Relaxed surfaces of MgZn2Te3 (Cmc21)

Miller indices refer to the conventional cell with roughly a = 13.2 Å, b = 7.6 Å, c = 7.2 Å. A slab's termination, or an adsorbate's site, needn't be the most stable one. Unless it was free, the lattice is the bulk crystal's, which may come from another functional.

A (100) slab (4 Mg, 12 Te and 8 Zn atoms), relaxed in r2SCAN+rVV10:
24
Lattice="7.1801 0 0 0 7.5867 0 0 0 25.4592" pbc="T T F"
Te 4.531 1.313 6.984
Te 0.941 6.274 6.984
Zn 6.915 0.802 7.773
Zn 3.325 6.785 7.773
Mg 3.678 2.481 9.339
Mg 0.087 5.105 9.339
Te 0.876 2.422 9.469
Te 4.466 5.165 9.469
Zn 0.057 1.244 11.707
Te 4.586 1.229 11.683
Zn 3.647 6.343 11.707
Te 0.996 6.358 11.683
Zn 3.647 2.55 13.752
Te 0.996 2.565 13.776
Zn 0.057 5.037 13.752
Te 4.586 5.022 13.776
Te 4.466 1.372 15.99
Te 0.876 6.215 15.99
Mg 0.087 1.312 16.121
Mg 3.678 6.275 16.121
Zn 3.325 2.991 17.686
Zn 6.915 4.595 17.686
Te 0.941 2.481 18.475
Te 4.531 5.106 18.475

A (110) slab (4 Mg, 12 Te and 8 Zn atoms), relaxed in r2SCAN+rVV10 with the first 8 atoms held:
24
Lattice="7.1801 0 0 0 7.5902 0 0 0 25.4549" pbc="T T F"
Zn 3.583 1.304 11.63
Te 0.939 1.368 11.62
Mg 0.002 6.336 11.644
Te 4.403 6.383 11.724
Te 4.529 2.586 13.731
Zn 7.173 2.545 13.781
Te 0.939 5.004 13.902
Zn 3.583 5.045 13.851
Te 4.463 6.289 6.994
Te 0.879 1.319 7.171
Zn 3.308 0.819 7.83
Zn 6.856 6.73 7.786
Te 0.817 4.991 9.349
Mg 3.618 5.101 9.347
Zn 0.017 2.436 9.372
Te 4.529 2.451 9.446
Te 0.819 1.203 15.901
Te 4.544 6.23 16.008
Mg 3.619 1.292 16.065
Zn 0.045 6.239 16.076
Mg 6.861 2.979 17.683
Zn 3.285 4.647 17.656
Te 0.912 5.311 18.357
Te 4.317 2.457 18.474

A (310) slab (6 Mg, 18 Te and 12 Zn atoms), relaxed in r2SCAN+rVV10:
36
Lattice="7.1801 0 0 0 13.1425 0 0 0 23.288" pbc="T T F"
Te 0.886 0.097 6.933
Te 0.703 8.672 6.905
Te 0.892 4.382 7.098
Mg 3.208 8.712 7.828
Zn 3.219 0.069 7.867
Zn 3.274 4.347 7.923
Zn 0.187 2.186 8.347
Te 4.62 2.184 8.409
Zn 0.182 6.564 8.371
Mg 0.135 10.971 8.35
Te 4.627 6.472 8.562
Te 4.483 11.044 8.569
Te 0.912 2.092 10.91
Te 1.025 6.668 10.901
Zn 3.677 6.602 11.049
Te 1.012 10.95 11.04
Mg 3.7 2.167 11.065
Zn 3.666 10.946 11.112
Mg 0.11 4.402 12.223
Zn 0.076 8.766 12.176
Te 4.602 8.762 12.248
Zn 0.087 13.11 12.239
Te 4.502 4.477 12.378
Te 4.615 13.044 12.387
Te 1.037 0.097 14.726
Te 0.893 8.667 14.719
Zn 3.772 0.005 14.917
Te 1.029 4.385 14.879
Zn 3.777 4.383 14.941
Mg 3.725 8.74 14.938
Zn 6.864 2.222 15.365
Zn 6.809 6.5 15.421
Mg 6.798 11 15.46
Te 4.482 2.187 16.19
Te 4.476 6.472 16.355
Te 4.293 11.04 16.383

A (010) slab (6 Mg, 18 Te and 12 Zn atoms), relaxed in r2SCAN+rVV10:
36
Lattice="7.1801 0 0 0 13.1486 0 0 0 23.2627" pbc="T T F"
Te 4.478 2.291 6.933
Te 4.478 10.857 6.933
Te 4.285 6.574 7.049
Zn 6.815 2.206 7.852
Mg 6.839 6.574 7.861
Zn 6.815 10.942 7.852
Mg 3.751 0 8.322
Te 0.905 0 8.385
Zn 3.769 4.366 8.37
Zn 3.769 8.782 8.37
Te 1.029 4.284 8.547
Te 1.029 8.865 8.547
Te 4.612 4.294 10.9
Te 4.612 8.855 10.9
Te 4.489 0 11.04
Zn 0.083 4.357 11.038
Zn 0.083 8.792 11.038
Mg 0.101 0 11.08
Zn 3.673 2.218 12.225
Te 0.899 6.574 12.223
Mg 3.691 6.574 12.183
Zn 3.673 10.931 12.225
Te 1.022 2.281 12.362
Te 1.022 10.868 12.362
Te 4.62 2.291 14.716
Te 4.62 10.858 14.716
Zn 0.179 2.208 14.893
Mg 0.161 6.574 14.941
Te 4.495 6.574 14.878
Zn 0.179 10.941 14.893
Mg 3.249 0 15.402
Zn 3.225 4.368 15.41
Zn 3.225 8.781 15.41
Te 0.695 0 16.214
Te 0.888 4.283 16.329
Te 0.888 8.866 16.329
